Relaxed structures from a DFT study of an O vacancy near the interface of amorphous HfO2 on monolayer MoS2

They can include metastable forms and reference structures, such as a clean host or a free molecule. Learned potentials proposed many of the starting structures, and made any amorphous part.

A periodic cell (H8Hf46Mo16O95S32, charge +1, net moment 1 μB), relaxed in HSE06+D3(BJ):
197
Lattice="12.6898 0 0 0 10.9897 0 0 0 19.6023" pbc="T T T"
S 10.934 6.941 1.519
S 7.724 6.961 1.533
S 9.339 9.732 1.538
S 12.545 9.738 1.531
S 1.416 1.481 1.608
S 4.557 1.488 1.6
S 7.72 1.474 1.551
S 10.944 1.479 1.587
S 2.985 4.215 1.629
S 6.136 4.21 1.58
S 9.344 4.195 1.558
S 12.533 4.196 1.578
S 1.423 6.961 1.563
S 4.551 6.985 1.601
S 3.005 9.739 1.573
S 6.142 9.739 1.579
Mo 10.95 8.79 3.03
Mo 12.521 0.542 3.119
Mo 2.988 0.561 3.136
Mo 6.152 0.564 3.117
Mo 9.315 0.562 3.072
Mo 4.574 3.308 3.146
Mo 7.742 3.306 3.086
Mo 10.923 3.315 3.113
Mo 9.32 6.047 3.054
Mo 12.516 6.045 3.079
Mo 2.988 6.057 3.134
Mo 6.157 6.054 3.097
Mo 1.415 8.797 3.083
Mo 4.577 8.813 3.118
Mo 7.735 8.793 3.063
Mo 1.404 3.301 3.157
S 9.352 9.679 4.544
S 7.748 1.482 4.627
S 10.883 1.459 4.621
S 6.185 4.233 4.64
S 9.322 4.239 4.619
S 12.495 4.246 4.649
S 1.391 6.976 4.633
S 4.593 6.978 4.645
S 7.758 6.975 4.6
S 10.9 6.965 4.56
S 2.984 9.702 4.646
S 6.183 9.712 4.642
S 12.517 9.68 4.587
S 1.398 1.456 4.68
S 4.577 1.47 4.67
S 2.997 4.237 4.696
H 11.39 7.915 6.553
H 8.97 10.005 6.658
H 8.896 3.466 7.115
O 12.094 7.84 7.206
O 11.789 10.711 7.198
H 6.218 5.478 7.345
Hf 10.545 1.164 7.43
O 11.892 2.538 7.389
O 9.023 10.656 7.366
O 6.747 6.271 7.507
O 3.383 6.552 7.583
O 5.217 3.95 7.837
O 8.811 2.877 7.881
O 1.885 9.914 7.925
O 1.235 4.834 7.975
O 4.261 9.837 7.958
O 2.588 2.654 8.1
O 5.096 1.186 8.195
Hf 3.406 4.673 8.156
Hf 12.524 6.169 8.335
Hf 3.035 0.61 8.379
O 11.044 4.929 8.409
Hf 12.666 9.516 8.453
Hf 6.543 2.691 8.64
Hf 3.177 8.216 8.58
O 7.464 8.929 8.594
Hf 0.6 2.957 8.671
Hf 6.015 10.355 8.728
O 1.141 7.697 8.979
O 7.462 0.765 9.203
O 0.956 1.055 9.275
Hf 7.104 6.952 9.264
O 10.411 0.667 9.366
O 10.713 8.779 9.444
Hf 9.106 9.963 9.408
O 9.072 6.361 9.459
O 5.118 7.736 9.489
O 7.404 4.428 9.598
Hf 9.548 4.351 9.652
O 3.587 5.112 10.129
O 3.164 0.247 10.299
O 11.255 3.136 10.417
O 12.254 6.392 10.359
O 5.925 2.535 10.52
O 1.03 3.681 10.523
O 0.437 9.722 10.45
O 2.965 8.156 10.682
O 5.788 10.512 10.668
O 8.624 2.676 10.937
O 8.473 8.485 10.883
Hf 10.178 7.266 10.966
O 6.401 6.179 11.136
Hf 1.168 0.513 11.242
Hf 10.321 1.549 11.242
Hf 0.834 7.882 11.174
Hf 4.488 6.808 11.253
O 8.867 10.921 11.259
Hf 7.087 1.04 11.38
O 10.289 5.24 11.395
Hf 6.765 4.144 11.61
Hf 2.77 3.957 11.709
Hf 12.244 4.615 11.707
Hf 4.064 10.165 11.82
O 1.486 5.53 12.037
O 11.64 8.135 12.096
O 12.058 0.793 12.171
O 2.022 2.116 12.31
O 4.839 4.229 12.364
O 5.126 8.498 12.38
O 2.131 10.24 12.484
Hf 8.279 9.277 12.764
O 4.64 0.591 12.95
O 6.904 2.403 12.99
O 8.165 4.675 13.032
O 9.301 7.361 13.006
O 1.488 7.898 13.038
O 7.137 10.851 13.127
O 9.818 1.701 13.225
O 3.73 6.498 13.188
O 12.39 3.53 13.366
O 9.982 9.813 13.482
O 12.194 6.114 13.707
O 2.715 4.073 13.754
Hf 11.164 0.371 14.124
Hf 1.749 6.107 14.074
Hf 11.067 7.937 14.072
O 6.017 5.952 14.239
Hf 1.352 2.525 14.254
Hf 8.56 3.017 14.271
Hf 5.032 7.752 14.297
O 7.18 8.301 14.342
Hf 5.925 0.891 14.431
Hf 8.064 6.278 14.414
Hf 1.607 9.449 14.397
Hf 4.623 4.507 14.517
O 12.263 9.614 14.469
O 1.746 0.499 14.734
O 3.553 9.064 14.837
O 4.768 2.482 15.117
O 10.017 6.181 15.162
Hf 11.571 4.778 15.253
O 12.454 1.71 15.359
O 10.217 3.249 15.426
O 0.925 4.543 15.398
O 1.269 7.559 15.407
O 7.538 1.784 15.503
O 7.836 4.525 15.51
O 3.396 5.827 15.54
O 5.714 10.302 15.624
O 10.191 0.521 15.796
O 10.011 8.693 15.863
O 2.255 2.564 16.16
O 5.244 7.818 16.331
O 11.989 6.47 16.534
O 7.855 6.944 16.467
O 5.283 4.489 16.595
Hf 7.05 8.894 16.594
O 1.647 9.641 16.678
Hf 1.291 0.673 16.779
Hf 3.89 9.472 16.856
Hf 11.236 2.044 17.058
Hf 4.24 2.423 17.107
Hf 10.178 7.113 17.144
O 8.085 10.513 17.103
O 11.819 4.024 17.204
O 3.35 0.499 17.318
Hf 7.217 5.061 17.337
Hf 0.818 7.703 17.314
O 12.069 0.094 17.415
Hf 1.213 3.958 17.362
Hf 10.259 10.171 17.357
Hf 7.756 1.534 17.49
Hf 3.789 5.949 17.507
O 3.062 7.88 17.808
O 5.818 1.548 17.892
O 1.631 5.894 17.91
O 0.541 2.167 18.038
O 11.62 8.456 17.951
O 7.843 3.415 18.101
O 3.252 3.959 18.065
O 5.646 9.441 18.126
O 9.743 1.229 18.178
O 9.15 5.659 18.231
O 8.973 8.529 18.251
O 5.677 6.047 18.511
H 5.82 10.286 18.556
H 9.513 4.919 18.726
H 5.825 6.682 19.216
H 8.864 8.431 19.2

A periodic cell (H16Hf92Mo32O191S64, charge +2), relaxed in HSE06+D3(BJ):
395
Lattice="12.6898 10.9897 0 -12.6898 10.9897 0 0 0 19.6023" pbc="T T T"
S -3.424 4.149 1.542
S -5.041 6.917 1.52
S -1.843 6.898 1.512
S 1.331 6.907 1.548
S 7.644 6.911 1.523
S -3.441 9.689 1.541
S -0.247 9.676 1.51
S 2.912 9.675 1.541
S 9.252 9.684 1.53
S -5.047 12.414 1.544
S 1.32 12.411 1.546
S 4.473 12.415 1.547
S 7.649 12.411 1.524
S -3.437 15.144 1.543
S -0.259 15.147 1.538
S 6.064 15.152 1.536
S -1.848 17.891 1.506
S 1.329 17.903 1.528
S -0.242 20.676 1.52
S 1.327 1.425 1.592
S -0.246 4.148 1.566
S 2.897 4.16 1.608
S 4.464 6.923 1.577
S -9.77 9.684 1.551
S -6.626 9.683 1.568
S 6.059 9.673 1.552
S -8.213 12.421 1.583
S -1.85 12.423 1.558
S 10.86 12.416 1.573
S -6.635 15.149 1.561
S 2.897 15.152 1.563
S 4.472 17.923 1.563
Mo -3.451 5.999 3.049
Mo -1.835 8.744 3.033
Mo -1.834 19.731 3.031
Mo -0.258 0.491 3.113
Mo 1.317 3.248 3.142
Mo -1.849 3.26 3.104
Mo -6.617 6 3.069
Mo -0.263 5.997 3.074
Mo 2.901 6.004 3.117
Mo 6.073 6.003 3.083
Mo -5.035 8.743 3.064
Mo 1.322 8.749 3.066
Mo 7.653 8.743 3.054
Mo -8.2 8.753 3.099
Mo 4.487 8.758 3.094
Mo -9.786 11.493 3.122
Mo -6.618 11.501 3.109
Mo -3.451 11.508 3.076
Mo -0.265 11.489 3.077
Mo 2.895 11.499 3.092
Mo 6.067 11.5 3.079
Mo 9.236 11.501 3.066
Mo -8.199 14.244 3.128
Mo -5.031 14.247 3.079
Mo 1.315 14.237 3.096
Mo 4.488 14.241 3.088
Mo 7.658 14.242 3.062
Mo -1.849 14.255 3.089
Mo -3.448 16.993 3.051
Mo -0.262 16.988 3.059
Mo 2.902 16.988 3.086
Mo 1.327 19.732 3.062
S 9.258 9.633 4.549
S -3.459 4.183 4.609
S -0.279 4.193 4.643
S -5.026 6.916 4.595
S -1.876 6.916 4.569
S 1.308 6.93 4.624
S 4.504 6.929 4.633
S 7.67 6.926 4.598
S -9.794 9.641 4.633
S -3.429 9.637 4.558
S -0.261 9.65 4.577
S -6.601 9.654 4.636
S 2.894 9.663 4.622
S 6.087 9.667 4.621
S -5.026 12.423 4.627
S -1.869 12.412 4.616
S 1.3 12.399 4.622
S 4.487 12.412 4.626
S 7.65 12.418 4.607
S 10.802 12.395 4.618
S -6.594 15.173 4.631
S -3.443 15.179 4.611
S -0.265 15.179 4.619
S 2.91 15.159 4.632
S 6.083 15.163 4.607
S -1.864 17.907 4.569
S 1.317 17.903 4.609
S 4.497 17.898 4.621
S -0.257 20.608 4.586
S 1.316 1.401 4.67
S 2.913 4.183 4.678
S -8.198 12.407 4.661
H -1.413 7.932 6.662
H 8.977 10.009 6.689
H -3.685 10.138 6.653
H -1.407 18.42 6.903
H -3.736 3.391 7.11
O -0.62 7.838 7.195
O 11.808 10.6 7.21
O -0.808 10.774 7.217
O 2.472 13.042 7.241
H -3.722 14.448 7.157
O -0.702 2.474 7.288
O 9.059 10.702 7.348
O -0.558 18.501 7.345
H 6.224 5.422 7.426
O -3.546 10.78 7.352
O -0.667 13.613 7.384
H 6.283 16.438 7.429
O -5.955 6.298 7.544
O 6.689 6.268 7.525
Hf 10.63 12.104 7.471
Hf -2.021 12.248 7.527
O 3.467 6.558 7.603
O 1.568 15.75 7.641
O 3.597 17.624 7.665
O 4.312 9.791 7.826
O -7.44 14.899 7.823
O 5.309 14.888 7.82
O 1.291 4.877 7.909
O -8.461 9.882 7.86
O 1.923 9.856 7.921
O -3.789 13.838 7.906
O 8.884 13.793 7.875
O 2.611 2.682 8.047
O -10.844 9.876 7.96
Hf 3.457 4.67 8.17
O 5.189 12.088 8.237
Hf -0.13 6.175 8.323
Hf 3.123 11.541 8.314
O -7.603 12.137 8.26
Hf 3.564 15.728 8.298
O -1.536 4.834 8.402
Hf -9.676 11.604 8.385
Hf 1.018 13.839 8.368
O -1.73 16.027 8.38
Hf -0.074 20.278 8.393
O 7.516 8.932 8.546
O -5.147 8.988 8.481
Hf 0.003 9.519 8.453
Hf 0.622 3.014 8.62
Hf 3.201 8.232 8.57
Hf -9.487 8.27 8.606
Hf 6.594 13.606 8.637
Hf 0.061 16.815 8.573
Hf -6.144 13.61 8.671
Hf -6.741 10.245 8.813
Hf 5.983 10.229 8.829
O 1.161 7.684 8.952
O 1.246 18.555 9.043
Hf -5.479 7.047 9.248
O -5.246 11.685 9.212
O 1.011 1.154 9.277
Hf 7.126 6.98 9.259
O 7.506 11.657 9.252
O 1.015 12.055 9.299
O -3.538 6.363 9.379
O -1.977 8.813 9.424
Hf -3.584 10.032 9.379
Hf 9.087 10.021 9.422
O -2.234 11.684 9.419
O 10.447 11.683 9.393
O -1.989 19.816 9.411
O 5.186 7.956 9.535
O -7.4 8.081 9.524
O -3.649 17.416 9.488
Hf -3.087 4.336 9.641
O 2.941 14.183 9.604
O -5.264 15.385 9.582
Hf -3.118 15.398 9.641
O 7.489 15.383 9.569
O 0.516 15.237 9.884
O 3.633 5.128 10.13
O 3.708 16.512 10.191
O -0.43 6.409 10.337
O 3.18 11.123 10.308
O -9.529 11.247 10.305
O 0.426 20.738 10.348
O -1.392 3.136 10.436
O 0.442 9.709 10.442
O 1.059 3.761 10.472
O -6.797 13.519 10.532
O 6.006 13.52 10.518
O -0.483 17.54 10.465
O -1.62 14.179 10.599
O 2.957 8.107 10.665
O -6.933 10.565 10.745
O 3.05 19.316 10.711
O -4.238 8.475 10.828
O 5.823 10.531 10.766
Hf -2.497 7.295 10.926
O 8.469 8.556 10.89
O -4.171 13.605 10.994
O 8.678 13.686 10.958
Hf -2.476 18.329 10.955
O -6.211 6.224 11.063
O 6.389 6.176 11.085
Hf 0.852 7.876 11.162
Hf -11.535 11.518 11.201
Hf 1.19 11.508 11.218
Hf 0.852 18.97 11.175
Hf 4.5 6.861 11.259
Hf -8.081 7.006 11.251
O -3.849 10.895 11.271
O 8.923 10.953 11.312
Hf -2.4 12.539 11.302
Hf 10.358 12.549 11.278
O -2.384 5.261 11.367
Hf -5.608 12.041 11.416
Hf 7.134 12.033 11.402
O -2.428 16.333 11.394
Hf 2.978 14.966 11.484
Hf -5.911 15.125 11.589
Hf 6.851 15.153 11.569
Hf -0.49 15.656 11.641
Hf 2.785 3.981 11.697
Hf -0.428 4.629 11.692
Hf -8.651 10.204 11.861
Hf 4.075 10.209 11.87
O 1.49 5.55 12.035
O 1.518 16.357 11.973
O -1.046 8.13 12.083
O 1.816 13.28 12.111
O -1.044 19.267 12.128
O -0.61 0.784 12.197
O -0.643 11.764 12.18
O 2.007 2.141 12.274
O 4.923 15.18 12.31
O 4.849 4.215 12.371
O 5.122 8.507 12.409
O -7.492 8.609 12.479
O -10.626 10.232 12.463
O 2.137 10.257 12.5
Hf -4.421 9.287 12.74
Hf 8.3 9.296 12.784
O -4.476 4.69 13.03
O -3.4 7.378 12.977
O 1.493 7.915 13.033
O -8.114 11.609 13.034
O 4.615 11.651 12.995
O -5.825 13.403 13.035
O 6.95 13.409 13.001
O -4.525 15.668 13.026
O -3.382 18.387 13.008
O 1.543 18.86 13.008
O 3.785 17.509 13.094
O 3.733 6.496 13.152
O -5.549 10.863 13.163
O 7.144 10.86 13.15
O -2.894 12.669 13.276
O 9.863 12.713 13.26
O -0.283 3.546 13.359
O -0.369 14.567 13.368
O -2.714 9.814 13.473
O 9.985 9.841 13.536
O -0.479 17.141 13.635
O -0.482 6.132 13.715
O 2.815 15.009 13.696
O 2.722 4.079 13.75
Hf -1.633 7.95 14.048
Hf 1.812 17.054 13.97
Hf 1.753 6.122 14.063
Hf -1.501 11.359 14.118
Hf 11.191 11.354 14.143
Hf 1.337 13.592 14.146
Hf -1.599 18.931 14.07
Hf 1.363 2.526 14.236
O -6.636 5.952 14.186
O 6.022 5.953 14.223
Hf -7.663 7.725 14.32
Hf 5.018 7.733 14.306
Hf -4.14 14.014 14.275
Hf 8.59 14.024 14.274
Hf -4.61 6.297 14.407
O -5.491 8.316 14.37
O 7.173 8.31 14.35
Hf 1.61 9.475 14.382
Hf -6.768 11.892 14.446
Hf 5.952 11.896 14.436
Hf 4.67 15.461 14.45
Hf -4.62 17.277 14.396
Hf 1.625 20.422 14.383
Hf 4.637 4.497 14.495
O -0.428 9.604 14.475
O -0.405 20.592 14.529
O -10.936 11.489 14.723
O 1.718 11.534 14.667
O -9.111 9.092 14.831
O 3.563 9.088 14.825
O -7.908 13.492 15.146
O 4.824 13.488 15.128
O -2.677 17.157 15.131
O -2.653 6.214 15.154
Hf -1.098 15.773 15.154
Hf -1.1 4.8 15.261
O -0.23 12.749 15.333
O 0.964 15.552 15.31
O -0.215 1.723 15.37
O 0.941 4.561 15.398
O 1.293 7.573 15.403
O -2.483 14.265 15.43
O 3.482 16.859 15.446
O 1.369 18.521 15.355
O -2.451 3.272 15.451
O -4.827 4.545 15.51
O 3.433 5.871 15.507
O -5.152 12.792 15.531
O 7.569 12.789 15.514
O -4.861 15.527 15.51
O 5.724 10.323 15.636
O -6.966 10.32 15.664
O -2.486 11.53 15.792
O 10.21 11.525 15.816
O -2.681 8.721 15.867
O 9.984 8.703 15.871
O 2.28 13.579 16.102
O 2.27 2.573 16.154
O -7.426 7.814 16.345
O 5.25 7.832 16.339
O -0.682 17.536 16.39
O -4.818 6.958 16.478
O 7.859 6.954 16.462
O -0.684 6.48 16.55
Hf -5.613 8.917 16.572
Hf 7.064 8.91 16.567
O 1.661 9.684 16.645
O -7.402 15.507 16.608
O 5.315 15.505 16.58
O -11.026 9.644 16.655
Hf 1.299 11.715 16.716
Hf -8.776 9.495 16.846
Hf 3.899 9.508 16.835
Hf -11.388 11.669 16.764
Hf -1.445 13.085 17.017
Hf -1.436 2.055 17.065
Hf -2.493 7.141 17.137
O -4.59 10.533 17.141
O 8.096 10.519 17.136
Hf -8.44 13.427 17.12
Hf 4.255 13.434 17.088
O -0.836 15.075 17.133
Hf -2.49 18.096 17.106
O -0.847 4.036 17.22
Hf 0.843 18.701 17.236
Hf -5.46 5.077 17.326
Hf 0.84 7.731 17.296
Hf -2.405 10.206 17.342
O -9.333 11.5 17.328
O 3.359 11.522 17.291
Hf 1.244 14.972 17.281
Hf -5.474 16.072 17.325
Hf 1.232 3.97 17.352
Hf 10.274 10.166 17.353
O -0.601 11.13 17.397
O 12.085 11.088 17.433
Hf 3.828 16.972 17.434
Hf 3.804 5.982 17.481
Hf -4.923 12.549 17.501
Hf 7.775 12.541 17.492
O 3.068 7.917 17.803
O 1.652 16.905 17.834
O 3.093 18.887 17.797
O 1.657 5.915 17.895
O -1.04 8.49 17.941
O -6.866 12.553 17.925
O 5.831 12.555 17.899
O -1.049 19.424 17.936
O 0.569 2.177 18.043
O 0.56 13.209 18
O 3.274 14.985 18.022
O 3.267 3.982 18.068
O -7.02 9.444 18.135
O 5.656 9.47 18.119
O -4.862 14.433 18.13
O 7.85 14.424 18.118
O -3.505 5.668 18.224
O 9.758 12.241 18.196
O -2.928 12.273 18.171
O -3.517 16.654 18.221
O -3.676 8.545 18.263
O 9.008 8.517 18.254
O -7.003 6.081 18.508
O 5.684 6.1 18.516
H -6.841 10.314 18.511
H 5.837 10.346 18.48
H -3.124 4.887 18.633
H -3.157 15.869 18.639
H -6.844 6.856 19.052
H 5.853 6.864 19.071
H -3.788 8.445 19.209
H 8.906 8.374 19.196

A periodic cell (H16Hf92Mo32O191S64), relaxed in HSE06+D3(BJ):
395
Lattice="12.6898 10.9897 0 -12.6898 10.9897 0 0 0 19.6023" pbc="T T T"
S 0.03 20.88 1.449
S -1.546 1.593 1.494
S 1.614 1.613 1.466
S -3.15 4.323 1.521
S 0.052 4.331 1.485
S 3.156 4.36 1.508
S -4.773 7.085 1.512
S -1.567 7.066 1.477
S 1.599 7.1 1.498
S 4.756 7.139 1.548
S 7.92 7.103 1.506
S -9.478 9.896 1.49
S -6.35 9.857 1.529
S -3.161 9.861 1.485
S 0.034 9.858 1.47
S 3.199 9.872 1.523
S 6.345 9.877 1.547
S 9.535 9.876 1.501
S -7.951 12.588 1.491
S -4.771 12.602 1.487
S -1.571 12.611 1.512
S 1.607 12.606 1.528
S 7.926 12.598 1.522
S -6.353 15.347 1.514
S -3.156 15.333 1.516
S 0.022 15.339 1.522
S -1.569 18.084 1.484
S 1.611 18.096 1.515
S -7.939 7.133 1.573
S 4.761 12.614 1.556
S 6.342 15.342 1.552
S 3.188 15.354 1.571
Mo 0.069 0.711 2.99
Mo -1.536 3.42 3.041
Mo 1.6 3.39 3.016
Mo -3.163 6.174 3.026
Mo 0.026 6.163 3.031
Mo 3.174 6.194 3.048
Mo -4.754 8.929 3.03
Mo -1.556 8.919 2.989
Mo 1.599 8.931 3.028
Mo 7.941 8.936 3.039
Mo -9.549 11.713 3.015
Mo -6.347 11.689 3.038
Mo -3.178 11.687 3.018
Mo 0.006 11.671 3.039
Mo 9.541 11.689 3.037
Mo -7.949 14.421 3.039
Mo -4.762 14.43 3.033
Mo -3.17 17.182 3.026
Mo 0.013 17.186 3.041
Mo -1.546 19.939 2.998
Mo 1.607 19.965 3.01
Mo -6.342 6.195 3.079
Mo 6.342 6.19 3.055
Mo 4.768 8.949 3.081
Mo -7.929 8.968 3.079
Mo 3.173 11.689 3.082
Mo 6.355 11.692 3.086
Mo -1.576 14.435 3.062
Mo 1.59 14.43 3.083
Mo 4.769 14.435 3.102
Mo 7.947 14.426 3.06
Mo 3.178 17.194 3.091
S -1.579 7.091 4.53
S -3.141 9.825 4.511
S 0.012 9.821 4.542
S 9.561 9.83 4.526
S -1.586 18.114 4.537
S 0.065 20.894 4.53
S -1.51 1.591 4.568
S 0.053 4.296 4.571
S 3.158 4.334 4.564
S -3.132 4.35 4.578
S -7.924 7.132 4.623
S -4.732 7.11 4.582
S 1.589 7.101 4.581
S 4.762 7.098 4.604
S 7.943 7.106 4.577
S 3.161 9.844 4.602
S 6.372 9.848 4.614
S -9.56 9.926 4.577
S -6.321 9.867 4.597
S -7.968 12.6 4.561
S -4.764 12.603 4.57
S -1.61 12.577 4.575
S 1.559 12.582 4.592
S 4.762 12.597 4.631
S 7.965 12.602 4.601
S -6.352 15.337 4.576
S -3.179 15.356 4.578
S -0.001 15.367 4.599
S 3.176 15.357 4.635
S 6.374 15.354 4.616
S 1.582 18.139 4.584
H -3.594 10.128 6.672
H 9.053 10.056 6.69
S -10.146 13.173 6.67
H -1.371 7.485 6.883
H -1.353 18.408 6.904
H -3.706 3.384 7.149
O -0.815 10.669 7.235
O 2.52 13.014 7.24
H -3.658 14.405 7.152
O -0.533 7.552 7.346
O 11.864 10.635 7.253
O 9.107 10.745 7.354
O -3.545 10.802 7.351
O -0.61 13.567 7.358
H -6.39 16.403 7.412
H 6.332 16.416 7.422
O -0.512 18.488 7.36
O -0.741 2.596 7.465
O -5.937 6.289 7.543
O 6.759 6.262 7.515
Hf 10.679 12.147 7.546
O 3.603 6.564 7.622
Hf -1.961 12.203 7.551
O 1.61 15.744 7.623
O 3.655 17.593 7.63
O 1.498 4.801 7.663
O 4.305 9.763 7.826
O -7.35 14.86 7.807
O 5.344 14.851 7.789
O -8.392 9.78 7.859
O 1.907 9.771 7.935
O -3.721 13.801 7.904
O 8.906 13.767 7.897
O -10.784 9.746 7.967
Hf 3.547 4.65 8.218
O 5.181 12.045 8.248
Hf -9.593 11.447 8.337
Hf 3.103 11.48 8.316
O -7.529 12.055 8.284
Hf 1.067 13.836 8.343
Hf 3.612 15.705 8.273
Hf 0.917 2.908 8.439
O -1.708 5.031 8.355
Hf -0.03 9.323 8.389
O -1.675 15.987 8.353
Hf -0.041 20.264 8.395
O 7.56 8.938 8.503
O -5.123 8.975 8.495
Hf 0.056 5.878 8.583
Hf -9.44 8.188 8.643
Hf 3.242 8.183 8.605
Hf 0.108 16.793 8.576
Hf -6.109 13.571 8.666
Hf 6.594 13.557 8.653
Hf 5.979 10.184 8.84
Hf -6.708 10.204 8.868
O 1.265 7.551 9.068
O 1.295 18.486 9.074
O 1.099 1.098 9.249
Hf 7.194 6.996 9.241
Hf -5.487 7.04 9.259
O -5.192 11.649 9.259
O 7.497 11.627 9.258
O 1.061 12.09 9.292
O -1.984 8.836 9.405
Hf 9.094 10.023 9.419
Hf -3.58 10.055 9.405
O -2.214 11.703 9.439
O 10.454 11.68 9.438
O -3.586 17.4 9.445
O -1.98 19.812 9.405
O -3.595 6.424 9.459
O 5.284 8.022 9.543
O 2.907 3.163 9.564
Hf -3.078 4.399 9.626
O -7.389 8.067 9.578
O 2.979 14.194 9.589
O 7.491 15.349 9.569
O -5.198 15.357 9.566
Hf -3.069 15.38 9.617
O 0.516 4.28 9.918
O 0.573 15.229 9.896
O 3.701 5.48 10.141
O 3.714 16.528 10.162
O 0.419 9.738 10.344
O -9.517 11.142 10.333
O 3.169 11.148 10.321
O 0.442 20.687 10.345
O -0.483 6.563 10.487
O -6.733 13.511 10.533
O 5.956 13.501 10.52
O -0.482 17.52 10.455
O -1.589 3.183 10.611
O -1.573 14.17 10.595
O 3.057 8.261 10.732
O 5.785 10.53 10.77
O -6.897 10.557 10.796
O 3.064 19.261 10.764
Hf -2.47 7.352 10.947
O -4.232 8.541 10.863
O 8.467 8.52 10.867
Hf -2.464 18.321 10.943
O -4.127 13.619 11.034
O 8.55 13.602 11.033
O -6.195 6.195 11.078
O 6.484 6.186 11.073
Hf 0.87 7.988 11.176
Hf -11.514 11.486 11.176
Hf 1.182 11.512 11.19
Hf 0.881 18.922 11.181
Hf 4.601 6.925 11.264
O -3.798 10.922 11.317
O 8.879 10.907 11.32
Hf -2.37 12.542 11.333
Hf 10.306 12.535 11.328
Hf 4.626 17.944 11.303
O -2.43 5.342 11.383
Hf -5.572 12.039 11.436
Hf 7.1 12.022 11.423
O -2.417 16.317 11.385
Hf 2.965 3.953 11.451
Hf 2.959 14.974 11.455
Hf -5.83 15.13 11.565
Hf 6.852 15.119 11.557
Hf -0.478 15.648 11.639
Hf -0.496 4.68 11.677
Hf -8.643 10.172 11.878
Hf 4.041 10.155 11.851
O 1.526 5.347 11.984
O 1.521 16.394 11.969
O 1.8 2.267 12.088
O -1.047 8.278 12.139
O 1.811 13.28 12.096
O -1.036 19.236 12.127
O -0.634 0.743 12.186
O -0.627 11.747 12.206
O -7.788 15.204 12.287
O 4.896 15.214 12.286
O -7.46 8.579 12.495
O 5.214 8.554 12.466
O -10.621 10.229 12.482
O 2.06 10.194 12.461
Hf -4.407 9.288 12.775
Hf 8.287 9.283 12.77
O -4.489 4.657 13.037
O -3.395 7.388 12.997
O 1.527 7.845 13.021
O 4.551 11.576 13.043
O 6.869 13.393 13.043
O -4.479 15.655 13.044
O -3.389 18.373 13.001
O 1.535 18.856 13.032
O 3.773 6.501 13.122
O -8.133 11.591 13.068
O -5.812 13.405 13.052
O 3.778 17.508 13.142
O 7.136 10.85 13.173
O -5.539 10.864 13.182
O -2.858 12.67 13.31
O 9.829 12.665 13.305
O -0.37 3.552 13.378
O -0.356 14.563 13.371
O -2.718 9.82 13.54
O 9.978 9.818 13.531
O -0.493 6.123 13.628
O 2.815 3.98 13.684
O 2.799 15.002 13.685
O -0.471 17.133 13.667
Hf 1.814 6.041 13.976
Hf 1.802 17.046 13.989
Hf 1.342 2.571 14.138
Hf -1.614 7.934 14.062
Hf -1.482 11.331 14.144
Hf 11.207 11.334 14.139
Hf 1.34 13.572 14.141
Hf -1.61 18.926 14.06
O -6.645 5.942 14.195
O 6.049 5.934 14.189
Hf -7.647 7.727 14.34
Hf 5.036 7.713 14.311
Hf -4.123 13.999 14.29
Hf 8.556 13.991 14.283
Hf 4.667 4.447 14.439
Hf -4.612 6.272 14.399
O -5.486 8.302 14.394
O 7.198 8.3 14.384
Hf 1.623 9.423 14.372
Hf 5.913 11.868 14.436
Hf 4.657 15.451 14.442
Hf -4.607 17.267 14.405
Hf 1.624 20.423 14.386
O -0.411 9.572 14.544
Hf -6.761 11.867 14.456
O -0.408 20.569 14.534
O -10.967 11.506 14.669
O 1.717 11.501 14.651
O -9.109 9.085 14.838
O 3.58 9.081 14.817
O -2.668 6.164 15.134
O -7.872 13.475 15.143
O 4.808 13.48 15.128
O -2.658 17.166 15.144
Hf -1.1 4.765 15.169
Hf -1.093 15.764 15.185
O -0.22 1.739 15.347
O 0.961 4.54 15.31
O -0.219 12.731 15.345
O 0.963 15.532 15.327
O 1.377 7.511 15.361
O 1.369 18.51 15.376
O -2.48 3.26 15.453
O -4.852 4.52 15.51
O 3.464 5.813 15.455
O -5.133 12.77 15.543
O 7.547 12.759 15.532
O -2.472 14.255 15.459
O -4.842 15.519 15.519
O 3.461 16.813 15.471
O -6.955 10.293 15.676
O 5.726 10.301 15.671
O -2.473 11.51 15.819
O 10.218 11.509 15.815
O -2.722 8.698 15.886
O 9.991 8.701 15.887
O 2.282 2.568 16.103
O 2.281 13.555 16.099
O 5.256 7.795 16.34
O -0.677 6.526 16.409
O -7.423 7.797 16.364
O -4.821 6.925 16.477
O 7.868 6.94 16.482
O -0.667 17.493 16.455
Hf -5.595 8.89 16.591
Hf 7.078 8.894 16.572
O -11.015 9.657 16.642
O 1.673 9.651 16.625
O -7.378 15.488 16.592
O 5.307 15.484 16.59
Hf -11.384 11.691 16.714
Hf 1.305 11.685 16.702
Hf -8.771 9.492 16.849
Hf 3.914 9.487 16.831
Hf -1.438 2.069 17.033
Hf -1.431 13.054 17.038
O -0.83 4.064 17.148
Hf -2.485 7.103 17.109
Hf -8.433 13.424 17.097
Hf 4.256 13.42 17.089
Hf -2.472 18.102 17.12
Hf 0.853 7.706 17.232
O -4.585 10.512 17.172
O 8.103 10.499 17.167
O -0.825 15.041 17.162
Hf 1.246 3.963 17.281
Hf -5.465 5.055 17.326
O -9.325 11.503 17.3
O 3.363 11.497 17.285
Hf 1.249 14.946 17.293
Hf -5.464 16.056 17.33
Hf 0.862 18.694 17.251
Hf 3.822 5.965 17.429
Hf -2.4 10.172 17.364
Hf 10.296 10.174 17.365
O -0.587 11.093 17.408
O 12.102 11.104 17.414
Hf 3.822 16.949 17.445
Hf -4.91 12.533 17.51
Hf 7.773 12.521 17.499
O 1.653 5.901 17.836
O 3.083 7.89 17.786
O 3.088 18.881 17.799
O -1.04 8.441 17.928
O -6.856 12.553 17.914
O 5.829 12.55 17.911
O 1.667 16.884 17.853
O -1.019 19.443 17.931
O 0.568 2.198 18.003
O 3.268 3.978 18.029
O 0.579 13.172 18.004
O 3.271 14.954 18.038
O -7.019 9.424 18.149
O 5.664 9.402 18.141
O -4.834 14.42 18.133
O 7.858 14.408 18.122
O -3.503 5.655 18.224
O -2.912 12.245 18.194
O 9.772 12.243 18.187
O -3.498 16.649 18.221
O -3.682 8.503 18.268
O 9.046 8.512 18.287
O 5.678 6.08 18.505
H -6.827 10.287 18.532
H 5.858 10.253 18.549
O 5.682 17.044 18.517
H -3.133 4.878 18.649
H -3.128 15.868 18.637
H 5.818 6.874 19.027
H -6.863 6.822 19.076
H -3.821 8.305 19.195
H 8.918 8.318 19.216
